Relaxed structures from a DFT study of these cases:
- a single Pt adatom on Ru(0001)
- a 2-atom Pt cluster on Ru(0001)
- a 3-atom Pt cluster on Ru(0001)
- a 4-atom Pt cluster on Ru(0001)
- a 5-atom Pt cluster on Ru(0001)
- a 6-atom Pt cluster on Ru(0001)

They can include metastable forms and reference structures, such as a clean host or a free molecule. Learned potentials proposed many of the starting structures, and made any amorphous part.

A slab (Pt5Ru64), relaxed in r2SCAN+rVV10 with the first 32 atoms held:
69
Lattice="10.7864 0 0 5.3932 9.3413 0 0 0 24.9" pbc="T T F"
Ru 0 0 2
Ru 2.697 0 2
Ru 5.393 0 2
Ru 8.09 0 2
Ru 1.348 2.335 2
Ru 4.045 2.335 2
Ru 6.742 2.335 2
Ru 9.438 2.335 2
Ru 2.697 4.671 2
Ru 5.393 4.671 2
Ru 8.09 4.671 2
Ru 10.786 4.671 2
Ru 4.045 7.006 2
Ru 6.742 7.006 2
Ru 9.438 7.006 2
Ru 12.135 7.006 2
Ru 2.697 1.557 4.127
Ru 5.393 1.557 4.127
Ru 8.09 1.557 4.127
Ru 10.786 1.557 4.127
Ru 4.045 3.892 4.127
Ru 6.742 3.892 4.127
Ru 9.438 3.892 4.127
Ru 12.135 3.892 4.127
Ru 5.393 6.228 4.127
Ru 8.09 6.228 4.127
Ru 10.786 6.228 4.127
Ru 13.483 6.228 4.127
Ru 6.742 8.563 4.127
Ru 9.438 8.563 4.127
Ru 12.135 8.563 4.127
Ru 14.831 8.563 4.127
Ru 5.396 0.004 6.243
Ru 1.344 2.32 6.243
Ru 4.051 2.33 6.235
Ru 9.433 2.33 6.239
Ru 2.714 4.682 6.24
Ru 10.777 4.674 6.237
Ru 9.433 7.011 6.248
Ru 12.141 7.015 6.233
Ru 0.001 0.003 6.261
Ru 8.095 0.004 6.255
Ru 6.741 2.334 6.25
Ru 5.397 4.672 6.253
Ru 8.086 4.664 6.252
Ru 6.735 7.005 6.261
Ru 14.83 7.007 6.256
Ru 8.097 9.338 6.269
Ru 2.737 1.509 8.343
Ru 10.729 1.508 8.344
Ru 5.361 1.56 8.303
Ru 8.111 1.57 8.302
Ru 4.143 3.865 8.339
Ru 6.745 3.888 8.304
Ru 9.404 3.88 8.341
Ru 12.125 3.899 8.26
Ru 5.398 6.224 8.319
Ru 8.026 6.196 8.331
Ru 10.794 6.26 8.32
Ru 13.502 6.314 8.337
Ru 6.747 8.57 8.332
Ru 9.449 8.61 8.344
Ru 12.16 8.555 8.3
Ru 14.82 8.57 8.309
Pt 12.086 2.32 10.333
Pt 2.789 4.702 10.298
Pt 10.762 4.734 10.42
Pt 9.345 6.906 10.352
Pt 12.233 3.897 12.342

A slab (Pt5Ru64), relaxed in RPBE with the first 32 atoms held:
69
Lattice="10.9376 0 0 5.4688 9.4723 0 0 0 25.2491" pbc="T T F"
Ru 0 0 2.028
Ru 2.735 0 2.028
Ru 5.469 0 2.028
Ru 8.203 0 2.028
Ru 1.367 2.368 2.028
Ru 4.102 2.368 2.028
Ru 6.837 2.368 2.028
Ru 9.57 2.368 2.028
Ru 2.735 4.737 2.028
Ru 5.469 4.737 2.028
Ru 8.203 4.737 2.028
Ru 10.937 4.737 2.028
Ru 4.102 7.104 2.028
Ru 6.836 7.104 2.028
Ru 9.57 7.104 2.028
Ru 12.305 7.104 2.028
Ru 2.735 1.579 4.185
Ru 5.469 1.579 4.185
Ru 8.203 1.579 4.185
Ru 10.937 1.579 4.185
Ru 4.102 3.947 4.185
Ru 6.836 3.947 4.185
Ru 9.57 3.947 4.185
Ru 12.305 3.947 4.185
Ru 5.469 6.315 4.185
Ru 8.203 6.315 4.185
Ru 10.937 6.315 4.185
Ru 13.672 6.315 4.185
Ru 6.837 8.683 4.185
Ru 9.57 8.683 4.185
Ru 12.305 8.683 4.185
Ru 15.039 8.683 4.185
Ru 8.204 0.001 6.327
Ru 10.937 0.001 6.327
Ru 4.102 2.354 6.328
Ru 6.849 2.361 6.337
Ru 9.57 2.365 6.327
Ru 12.292 2.361 6.338
Ru 8.205 4.744 6.34
Ru 10.935 4.744 6.34
Ru 5.476 4.75 6.331
Ru 13.665 4.75 6.331
Ru 6.84 7.104 6.338
Ru 9.57 7.104 6.349
Ru 12.3 7.104 6.338
Ru 15.039 7.112 6.333
Ru 8.204 9.462 6.331
Ru 10.937 9.462 6.331
Ru 2.762 1.508 8.436
Ru 5.442 1.508 8.436
Ru 4.102 3.962 8.437
Ru 6.875 4.01 8.441
Ru 9.57 3.951 8.422
Ru 12.266 4.01 8.441
Ru 8.204 6.312 8.423
Ru 10.937 6.312 8.423
Ru 5.481 6.354 8.432
Ru 13.66 6.354 8.432
Ru 6.829 8.678 8.412
Ru 9.57 8.691 8.416
Ru 12.312 8.679 8.412
Ru 15.04 8.703 8.41
Ru 8.258 1.546 8.456
Ru 10.882 1.546 8.456
Pt 6.818 2.402 10.486
Pt 12.323 2.402 10.485
Pt 4.101 2.338 10.609
Pt 5.451 4.806 10.574
Pt 13.69 4.805 10.574

A slab (Pt5Ru64), relaxed in PBEsol with the first 32 atoms held:
69
Lattice="10.7644 0 0 5.3822 9.3222 0 0 0 24.8492" pbc="T T F"
Ru 0 0 1.996
Ru 2.692 0 1.996
Ru 5.382 0 1.996
Ru 8.073 0 1.996
Ru 1.345 2.33 1.996
Ru 4.037 2.33 1.996
Ru 6.728 2.33 1.996
Ru 9.419 2.33 1.996
Ru 2.692 4.662 1.996
Ru 5.382 4.662 1.996
Ru 8.073 4.662 1.996
Ru 10.764 4.662 1.996
Ru 4.037 6.992 1.996
Ru 6.728 6.992 1.996
Ru 9.419 6.992 1.996
Ru 12.11 6.992 1.996
Ru 2.692 1.554 4.119
Ru 5.382 1.554 4.119
Ru 8.073 1.554 4.119
Ru 10.764 1.554 4.119
Ru 4.037 3.884 4.119
Ru 6.728 3.884 4.119
Ru 9.419 3.884 4.119
Ru 12.11 3.884 4.119
Ru 5.382 6.215 4.119
Ru 8.073 6.215 4.119
Ru 10.764 6.215 4.119
Ru 13.456 6.215 4.119
Ru 6.728 8.546 4.119
Ru 9.419 8.546 4.119
Ru 12.11 8.546 4.119
Ru 14.801 8.546 4.119
Ru -0.001 0.001 6.23
Ru 8.074 0.001 6.23
Ru 4.037 2.316 6.226
Ru 6.74 2.324 6.238
Ru 9.419 2.329 6.229
Ru 12.098 2.323 6.238
Ru 5.39 4.676 6.231
Ru 8.077 4.669 6.24
Ru 10.761 4.669 6.24
Ru 13.448 4.676 6.231
Ru 6.732 6.992 6.239
Ru 9.419 6.992 6.25
Ru 12.106 6.992 6.239
Ru 14.801 6.999 6.236
Ru 8.073 9.311 6.231
Ru 10.764 9.311 6.231
Ru 2.717 1.483 8.305
Ru 5.356 1.483 8.305
Ru 8.125 1.523 8.332
Ru 10.712 1.522 8.332
Ru 4.037 3.894 8.297
Ru 6.769 3.946 8.308
Ru 9.419 3.888 8.3
Ru 12.069 3.946 8.308
Ru 8.074 6.213 8.298
Ru 10.763 6.213 8.298
Ru 5.393 6.258 8.31
Ru 13.444 6.258 8.31
Ru 6.721 8.543 8.289
Ru 12.117 8.543 8.289
Ru 9.419 8.552 8.291
Ru 14.802 8.564 8.287
Pt 1.375 2.367 10.313
Pt 6.697 2.368 10.314
Pt 4.036 2.304 10.433
Pt 5.357 4.706 10.393
Pt 13.48 4.706 10.393

A slab (Pt5Ru64), relaxed in RPBE with the first 32 atoms held:
69
Lattice="10.9376 0 0 5.4688 9.4723 0 0 0 25.2491" pbc="T T F"
Ru 0 0 2.028
Ru 2.735 0 2.028
Ru 5.469 0 2.028
Ru 8.203 0 2.028
Ru 1.367 2.368 2.028
Ru 4.102 2.368 2.028
Ru 6.837 2.368 2.028
Ru 9.57 2.368 2.028
Ru 2.735 4.737 2.028
Ru 5.469 4.737 2.028
Ru 8.203 4.737 2.028
Ru 10.937 4.737 2.028
Ru 4.102 7.104 2.028
Ru 6.836 7.104 2.028
Ru 9.57 7.104 2.028
Ru 12.305 7.104 2.028
Ru 2.735 1.579 4.185
Ru 5.469 1.579 4.185
Ru 8.203 1.579 4.185
Ru 10.937 1.579 4.185
Ru 4.102 3.947 4.185
Ru 6.836 3.947 4.185
Ru 9.57 3.947 4.185
Ru 12.305 3.947 4.185
Ru 5.469 6.315 4.185
Ru 8.203 6.315 4.185
Ru 10.937 6.315 4.185
Ru 13.672 6.315 4.185
Ru 6.837 8.683 4.185
Ru 9.57 8.683 4.185
Ru 12.305 8.683 4.185
Ru 15.039 8.683 4.185
Ru 0.025 0.027 6.323
Ru 5.471 0.004 6.324
Ru 8.179 0.003 6.328
Ru 4.106 2.369 6.325
Ru 9.574 2.366 6.348
Ru 12.301 2.368 6.337
Ru 2.738 4.724 6.332
Ru 5.459 4.713 6.328
Ru 8.203 4.741 6.348
Ru 10.934 4.734 6.346
Ru 6.872 7.113 6.322
Ru 9.569 7.101 6.337
Ru 12.296 7.113 6.332
Ru 15.022 7.094 6.298
Ru 8.198 9.469 6.346
Ru 6.827 2.363 6.359
Ru 2.748 1.584 8.419
Ru 5.459 1.573 8.42
Ru 8.199 1.58 8.435
Ru 6.835 3.943 8.435
Ru 9.573 3.948 8.43
Ru 12.29 3.924 8.421
Ru 5.435 6.267 8.369
Ru 10.911 6.314 8.422
Ru 13.677 6.318 8.437
Ru 9.581 8.693 8.419
Ru 14.979 8.677 8.37
Ru 10.945 1.631 8.479
Ru 4.091 3.974 8.471
Ru 8.249 6.297 8.478
Ru 6.89 8.713 8.451
Ru 12.323 8.661 8.471
Pt 6.724 7.012 10.486
Pt 16.271 9.423 10.483
Pt 4.235 5.599 10.586
Pt 13.798 7.973 10.586
Pt 4.854 7.542 12.329

A slab (Pt5Ru64), relaxed in PBEsol with the first 32 atoms held:
69
Lattice="10.7644 0 0 5.3822 9.3222 0 0 0 24.8492" pbc="T T F"
Ru 0 0 1.996
Ru 2.692 0 1.996
Ru 5.382 0 1.996
Ru 8.073 0 1.996
Ru 1.345 2.33 1.996
Ru 4.037 2.33 1.996
Ru 6.728 2.33 1.996
Ru 9.419 2.33 1.996
Ru 2.692 4.662 1.996
Ru 5.382 4.662 1.996
Ru 8.073 4.662 1.996
Ru 10.764 4.662 1.996
Ru 4.037 6.992 1.996
Ru 6.728 6.992 1.996
Ru 9.419 6.992 1.996
Ru 12.11 6.992 1.996
Ru 2.692 1.554 4.119
Ru 5.382 1.554 4.119
Ru 8.073 1.554 4.119
Ru 10.764 1.554 4.119
Ru 4.037 3.884 4.119
Ru 6.728 3.884 4.119
Ru 9.419 3.884 4.119
Ru 12.11 3.884 4.119
Ru 5.382 6.215 4.119
Ru 8.073 6.215 4.119
Ru 10.764 6.215 4.119
Ru 13.456 6.215 4.119
Ru 6.728 8.546 4.119
Ru 9.419 8.546 4.119
Ru 12.11 8.546 4.119
Ru 14.801 8.546 4.119
Ru 0.025 0.026 6.221
Ru 5.384 0.004 6.228
Ru 8.049 0.005 6.227
Ru 4.04 2.33 6.228
Ru 12.107 2.332 6.239
Ru 2.693 4.649 6.233
Ru 5.374 4.638 6.227
Ru 10.761 4.659 6.248
Ru 6.762 7.001 6.221
Ru 9.418 6.988 6.239
Ru 12.1 6.999 6.233
Ru 14.783 6.981 6.196
Ru 8.07 9.321 6.246
Ru 6.721 2.327 6.261
Ru 9.421 2.328 6.251
Ru 8.072 4.665 6.25
Ru 5.351 6.173 8.232
Ru 14.747 8.538 8.232
Ru 5.373 1.548 8.296
Ru 2.705 1.559 8.296
Ru 8.071 1.553 8.313
Ru 4.027 3.909 8.345
Ru 6.726 3.883 8.313
Ru 9.421 3.885 8.305
Ru 12.097 3.864 8.298
Ru 10.741 6.214 8.298
Ru 13.455 6.215 8.31
Ru 12.126 8.525 8.344
Ru 6.779 8.574 8.318
Ru 9.43 8.555 8.295
Ru 10.771 1.6 8.352
Ru 8.114 6.198 8.35
Pt 6.602 6.905 10.32
Pt 16.008 9.258 10.318
Pt 4.176 5.521 10.412
Pt 13.596 7.846 10.412
Pt 4.772 7.42 12.125

A slab (Pt6Ru64), relaxed in r2SCAN+rVV10 with the first 32 atoms held:
70
Lattice="10.7864 0 0 5.3932 9.3413 0 0 0 24.9" pbc="T T F"
Ru 0 0 2
Ru 2.697 0 2
Ru 5.393 0 2
Ru 8.09 0 2
Ru 1.348 2.335 2
Ru 4.045 2.335 2
Ru 6.742 2.335 2
Ru 9.438 2.335 2
Ru 2.697 4.671 2
Ru 5.393 4.671 2
Ru 8.09 4.671 2
Ru 10.786 4.671 2
Ru 4.045 7.006 2
Ru 6.742 7.006 2
Ru 9.438 7.006 2
Ru 12.135 7.006 2
Ru 2.697 1.557 4.127
Ru 5.393 1.557 4.127
Ru 8.09 1.557 4.127
Ru 10.786 1.557 4.127
Ru 4.045 3.892 4.127
Ru 6.742 3.892 4.127
Ru 9.438 3.892 4.127
Ru 12.135 3.892 4.127
Ru 5.393 6.228 4.127
Ru 8.09 6.228 4.127
Ru 10.786 6.228 4.127
Ru 13.483 6.228 4.127
Ru 6.742 8.563 4.127
Ru 9.438 8.563 4.127
Ru 12.135 8.563 4.127
Ru 14.831 8.563 4.127
Ru 4.031 2.343 6.244
Ru 6.755 2.343 6.244
Ru 9.443 2.345 6.248
Ru 12.129 2.344 6.248
Ru 8.1 4.671 6.248
Ru 13.473 4.671 6.248
Ru 4.047 7.007 6.239
Ru 6.74 7.007 6.239
Ru 9.443 6.997 6.248
Ru 12.129 6.997 6.248
Ru 5.393 9.339 6.239
Ru 10.786 9.326 6.244
Ru 5.393 4.684 6.253
Ru 10.786 4.671 6.262
Ru 8.078 9.335 6.253
Ru 13.494 9.335 6.253
Ru 2.651 1.611 8.321
Ru 5.393 1.557 8.323
Ru 8.136 1.61 8.321
Ru 10.786 1.556 8.308
Ru 3.976 3.905 8.321
Ru 6.811 3.905 8.321
Ru 9.435 3.89 8.309
Ru 12.138 3.89 8.309
Ru 8.089 6.228 8.308
Ru 10.786 6.232 8.309
Ru 13.484 6.228 8.308
Ru 5.393 6.297 8.35
Ru 6.681 8.528 8.349
Ru 9.461 8.496 8.321
Ru 12.111 8.497 8.321
Ru 14.891 8.529 8.349
Pt 2.736 0.023 10.346
Pt 8.049 0.024 10.347
Pt 5.393 4.624 10.346
Pt 4.015 2.352 10.464
Pt 6.77 2.352 10.464
Pt 10.786 9.308 10.464

A slab (Pt6Ru64), relaxed in r2SCAN+rVV10 with the first 32 atoms held:
70
Lattice="10.7864 0 0 5.3932 9.3413 0 0 0 24.9" pbc="T T F"
Ru 0 0 2
Ru 2.697 0 2
Ru 5.393 0 2
Ru 8.09 0 2
Ru 1.348 2.335 2
Ru 4.045 2.335 2
Ru 6.742 2.335 2
Ru 9.438 2.335 2
Ru 2.697 4.671 2
Ru 5.393 4.671 2
Ru 8.09 4.671 2
Ru 10.786 4.671 2
Ru 4.045 7.006 2
Ru 6.742 7.006 2
Ru 9.438 7.006 2
Ru 12.135 7.006 2
Ru 2.697 1.557 4.127
Ru 5.393 1.557 4.127
Ru 8.09 1.557 4.127
Ru 10.786 1.557 4.127
Ru 4.045 3.892 4.127
Ru 6.742 3.892 4.127
Ru 9.438 3.892 4.127
Ru 12.135 3.892 4.127
Ru 5.393 6.228 4.127
Ru 8.09 6.228 4.127
Ru 10.786 6.228 4.127
Ru 13.483 6.228 4.127
Ru 6.742 8.563 4.127
Ru 9.438 8.563 4.127
Ru 12.135 8.563 4.127
Ru 14.831 8.563 4.127
Ru 5.403 0.006 6.249
Ru 4.059 2.316 6.241
Ru 9.439 2.336 6.246
Ru 2.697 4.671 6.208
Ru 5.409 4.688 6.231
Ru 4.067 7.011 6.231
Ru 6.752 7.013 6.235
Ru 12.125 7.029 6.241
Ru 2.693 0.011 6.259
Ru 8.083 0 6.271
Ru 1.347 2.312 6.253
Ru 6.738 2.33 6.271
Ru 8.088 4.675 6.258
Ru 10.765 4.681 6.253
Ru 9.445 6.998 6.26
Ru 5.396 9.338 6.258
Ru 2.72 1.507 8.333
Ru 10.73 1.501 8.347
Ru 8.107 1.567 8.326
Ru 6.738 3.885 8.322
Ru 9.361 3.871 8.347
Ru 12.133 3.891 8.281
Ru 4.056 3.976 8.27
Ru 5.407 6.236 8.312
Ru 8.097 6.235 8.31
Ru 13.56 6.195 8.27
Ru 10.754 6.273 8.333
Ru 6.751 8.566 8.31
Ru 9.426 8.556 8.311
Ru 14.823 8.563 8.322
Ru 5.419 1.536 8.376
Ru 12.13 8.596 8.376
Pt 12.096 2.332 10.356
Pt 3.941 2.628 10.374
Pt 10.765 4.639 10.355
Pt 4.09 5.474 10.392
Pt 12.336 6.771 10.373
Pt 12.971 4.375 11.735

A slab (Pt6Ru64), relaxed in RPBE with the first 32 atoms held:
70
Lattice="10.9376 0 0 5.4688 9.4723 0 0 0 25.2491" pbc="T T F"
Ru 0 0 2.028
Ru 2.735 0 2.028
Ru 5.469 0 2.028
Ru 8.203 0 2.028
Ru 1.367 2.368 2.028
Ru 4.102 2.368 2.028
Ru 6.837 2.368 2.028
Ru 9.57 2.368 2.028
Ru 2.735 4.737 2.028
Ru 5.469 4.737 2.028
Ru 8.203 4.737 2.028
Ru 10.937 4.737 2.028
Ru 4.102 7.104 2.028
Ru 6.836 7.104 2.028
Ru 9.57 7.104 2.028
Ru 12.305 7.104 2.028
Ru 2.735 1.579 4.185
Ru 5.469 1.579 4.185
Ru 8.203 1.579 4.185
Ru 10.937 1.579 4.185
Ru 4.102 3.947 4.185
Ru 6.836 3.947 4.185
Ru 9.57 3.947 4.185
Ru 12.305 3.947 4.185
Ru 5.469 6.315 4.185
Ru 8.203 6.315 4.185
Ru 10.937 6.315 4.185
Ru 13.672 6.315 4.185
Ru 6.837 8.683 4.185
Ru 9.57 8.683 4.185
Ru 12.305 8.683 4.185
Ru 15.039 8.683 4.185
Ru 4.089 2.376 6.332
Ru 6.849 2.376 6.332
Ru 9.574 2.377 6.335
Ru 12.301 2.377 6.335
Ru 5.469 4.749 6.339
Ru 8.213 4.736 6.335
Ru 10.938 4.736 6.346
Ru 13.663 4.736 6.335
Ru 4.104 7.106 6.325
Ru 6.834 7.106 6.325
Ru 9.576 7.097 6.335
Ru 12.3 7.097 6.335
Ru 5.469 9.47 6.325
Ru 8.192 9.466 6.339
Ru 10.938 9.457 6.332
Ru 13.683 9.466 6.339
Ru 2.691 1.631 8.437
Ru 5.469 1.579 8.438
Ru 8.247 1.63 8.437
Ru 10.938 1.579 8.417
Ru 9.568 3.945 8.416
Ru 12.308 3.945 8.416
Ru 4.035 3.959 8.437
Ru 6.903 3.959 8.437
Ru 8.203 6.315 8.417
Ru 10.938 6.318 8.416
Ru 13.672 6.315 8.417
Ru 9.593 8.619 8.437
Ru 12.282 8.619 8.437
Ru 5.469 6.383 8.459
Ru 6.777 8.649 8.459
Ru 15.098 8.649 8.459
Pt 2.77 0.021 10.504
Pt 8.167 0.021 10.504
Pt 5.468 4.695 10.503
Pt 4.07 2.386 10.621
Pt 6.867 2.386 10.621
Pt 10.937 9.436 10.621

A slab (Pt6Ru64), relaxed in PBEsol with the first 32 atoms held:
70
Lattice="10.7644 0 0 5.3822 9.3222 0 0 0 24.8492" pbc="T T F"
Ru 0 0 1.996
Ru 2.692 0 1.996
Ru 5.382 0 1.996
Ru 8.073 0 1.996
Ru 1.345 2.33 1.996
Ru 4.037 2.33 1.996
Ru 6.728 2.33 1.996
Ru 9.419 2.33 1.996
Ru 2.692 4.662 1.996
Ru 5.382 4.662 1.996
Ru 8.073 4.662 1.996
Ru 10.764 4.662 1.996
Ru 4.037 6.992 1.996
Ru 6.728 6.992 1.996
Ru 9.419 6.992 1.996
Ru 12.11 6.992 1.996
Ru 2.692 1.554 4.119
Ru 5.382 1.554 4.119
Ru 8.073 1.554 4.119
Ru 10.764 1.554 4.119
Ru 4.037 3.884 4.119
Ru 6.728 3.884 4.119
Ru 9.419 3.884 4.119
Ru 12.11 3.884 4.119
Ru 5.382 6.215 4.119
Ru 8.073 6.215 4.119
Ru 10.764 6.215 4.119
Ru 13.456 6.215 4.119
Ru 6.728 8.546 4.119
Ru 9.419 8.546 4.119
Ru 12.11 8.546 4.119
Ru 14.801 8.546 4.119
Ru 4.024 2.338 6.231
Ru 6.741 2.338 6.231
Ru 9.425 2.339 6.236
Ru 12.104 2.339 6.236
Ru 5.382 4.674 6.24
Ru 8.083 4.662 6.236
Ru 10.764 4.661 6.247
Ru 13.446 4.662 6.236
Ru 4.038 6.993 6.229
Ru 6.726 6.993 6.228
Ru 9.423 6.983 6.236
Ru 12.106 6.983 6.236
Ru 5.382 9.32 6.228
Ru 8.062 9.316 6.24
Ru 10.764 9.307 6.231
Ru 13.466 9.316 6.24
Ru 2.645 1.605 8.307
Ru 5.382 1.554 8.299
Ru 8.119 1.605 8.307
Ru 10.765 1.553 8.296
Ru 3.969 3.898 8.307
Ru 6.795 3.898 8.307
Ru 9.417 3.883 8.292
Ru 12.112 3.883 8.292
Ru 8.073 6.215 8.296
Ru 10.764 6.217 8.293
Ru 13.456 6.215 8.296
Ru 5.382 6.278 8.335
Ru 6.673 8.514 8.335
Ru 9.441 8.48 8.307
Ru 12.088 8.48 8.307
Ru 14.855 8.514 8.335
Pt 2.737 0.027 10.33
Pt 8.028 0.027 10.33
Pt 5.382 4.609 10.33
Pt 4.016 2.343 10.442
Pt 6.748 2.343 10.441
Pt 10.764 9.299 10.442

A slab (Pt6Ru64), relaxed in RPBE with the first 32 atoms held:
70
Lattice="10.9376 0 0 5.4688 9.4723 0 0 0 25.2491" pbc="T T F"
Ru 0 0 2.028
Ru 2.735 0 2.028
Ru 5.469 0 2.028
Ru 8.203 0 2.028
Ru 1.367 2.368 2.028
Ru 4.102 2.368 2.028
Ru 6.837 2.368 2.028
Ru 9.57 2.368 2.028
Ru 2.735 4.737 2.028
Ru 5.469 4.737 2.028
Ru 8.203 4.737 2.028
Ru 10.937 4.737 2.028
Ru 4.102 7.104 2.028
Ru 6.836 7.104 2.028
Ru 9.57 7.104 2.028
Ru 12.305 7.104 2.028
Ru 2.735 1.579 4.185
Ru 5.469 1.579 4.185
Ru 8.203 1.579 4.185
Ru 10.937 1.579 4.185
Ru 4.102 3.947 4.185
Ru 6.836 3.947 4.185
Ru 9.57 3.947 4.185
Ru 12.305 3.947 4.185
Ru 5.469 6.315 4.185
Ru 8.203 6.315 4.185
Ru 10.937 6.315 4.185
Ru 13.672 6.315 4.185
Ru 6.837 8.683 4.185
Ru 9.57 8.683 4.185
Ru 12.305 8.683 4.185
Ru 15.039 8.683 4.185
Ru 2.73 0.008 6.35
Ru 5.479 0.006 6.339
Ru 1.363 2.347 6.338
Ru 4.113 2.346 6.327
Ru 9.567 2.366 6.332
Ru 2.735 4.737 6.302
Ru 5.481 4.749 6.32
Ru 8.201 4.741 6.342
Ru 10.918 4.744 6.338
Ru 4.119 7.108 6.32
Ru 6.841 7.107 6.325
Ru 9.575 7.097 6.35
Ru 12.292 7.125 6.326
Ru 5.472 9.468 6.342
Ru 6.83 2.36 6.357
Ru 13.663 9.471 6.357
Ru 2.748 1.533 8.445
Ru 8.215 1.586 8.436
Ru 6.84 3.942 8.429
Ru 12.299 3.944 8.401
Ru 4.117 4.021 8.392
Ru 5.466 6.313 8.428
Ru 8.206 6.324 8.421
Ru 13.743 6.291 8.392
Ru 10.905 6.35 8.445
Ru 6.845 8.68 8.421
Ru 9.557 8.675 8.426
Ru 15.037 8.689 8.429
Ru 10.887 1.528 8.455
Ru 5.491 1.56 8.486
Ru 9.501 3.928 8.455
Ru 12.3 8.712 8.486
Pt 12.261 2.364 10.518
Pt 3.991 2.643 10.532
Pt 10.911 4.701 10.518
Pt 4.116 5.534 10.549
Pt 12.487 6.872 10.532
Pt 13.134 4.426 11.954

A slab (Pt6Ru64), relaxed in PBEsol with the first 32 atoms held:
70
Lattice="10.7644 0 0 5.3822 9.3222 0 0 0 24.8492" pbc="T T F"
Ru 0 0 1.996
Ru 2.692 0 1.996
Ru 5.382 0 1.996
Ru 8.073 0 1.996
Ru 1.345 2.33 1.996
Ru 4.037 2.33 1.996
Ru 6.728 2.33 1.996
Ru 9.419 2.33 1.996
Ru 2.692 4.662 1.996
Ru 5.382 4.662 1.996
Ru 8.073 4.662 1.996
Ru 10.764 4.662 1.996
Ru 4.037 6.992 1.996
Ru 6.728 6.992 1.996
Ru 9.419 6.992 1.996
Ru 12.11 6.992 1.996
Ru 2.692 1.554 4.119
Ru 5.382 1.554 4.119
Ru 8.073 1.554 4.119
Ru 10.764 1.554 4.119
Ru 4.037 3.884 4.119
Ru 6.728 3.884 4.119
Ru 9.419 3.884 4.119
Ru 12.11 3.884 4.119
Ru 5.382 6.215 4.119
Ru 8.073 6.215 4.119
Ru 10.764 6.215 4.119
Ru 13.456 6.215 4.119
Ru 6.728 8.546 4.119
Ru 9.419 8.546 4.119
Ru 12.11 8.546 4.119
Ru 14.801 8.546 4.119
Ru 5.392 0.006 6.245
Ru 1.341 2.311 6.24
Ru 4.048 2.309 6.225
Ru 9.414 2.328 6.234
Ru 2.69 4.661 6.198
Ru 5.398 4.674 6.219
Ru 8.07 4.666 6.244
Ru 10.745 4.668 6.239
Ru 4.056 6.999 6.219
Ru 6.736 6.997 6.226
Ru 12.097 7.012 6.225
Ru 5.385 9.318 6.244
Ru 2.688 0.007 6.251
Ru 6.721 2.325 6.259
Ru 9.423 6.986 6.251
Ru 13.448 9.32 6.259
Ru 2.709 1.51 8.317
Ru 10.706 1.502 8.327
Ru 8.079 1.557 8.31
Ru 6.727 3.882 8.307
Ru 9.344 3.86 8.327
Ru 12.108 3.884 8.272
Ru 4.049 3.95 8.251
Ru 5.389 6.219 8.299
Ru 8.077 6.224 8.297
Ru 13.519 6.193 8.251
Ru 10.735 6.253 8.317
Ru 6.737 8.544 8.297
Ru 9.408 8.539 8.303
Ru 14.798 8.546 8.308
Ru 5.396 1.546 8.36
Ru 12.109 8.562 8.36
Pt 12.055 2.321 10.341
Pt 10.727 4.619 10.341
Pt 3.901 2.641 10.372
Pt 4.067 5.455 10.366
Pt 12.311 6.718 10.371
Pt 12.933 4.36 11.709
